Relaxed surfaces of ZrGeSb (P4/nmm)

Miller indices refer to the conventional cell with roughly a = 3.9 Å, c = 8.7 Å. A slab's termination, or an adsorbate's site, needn't be the most stable one. Unless it was free, the lattice is the bulk crystal's, which may come from another functional.

A (001) slab (4 Ge, 4 Sb and 4 Zr atoms), relaxed in r2SCAN:
12
Lattice="3.8223 0 0 0 3.8223 0 0 0 30.4727" pbc="T T F"
Sb 2.867 2.867 7.613
Zr 0.956 0.956 8.678
Ge 2.867 0.956 10.894
Ge 0.956 2.867 10.894
Zr 2.867 2.867 13.043
Sb 0.956 0.956 14.266
Sb 2.867 2.867 16.206
Zr 0.956 0.956 17.43
Ge 2.867 0.956 19.579
Ge 0.956 2.867 19.579
Zr 2.867 2.867 21.795
Sb 0.956 0.956 22.86
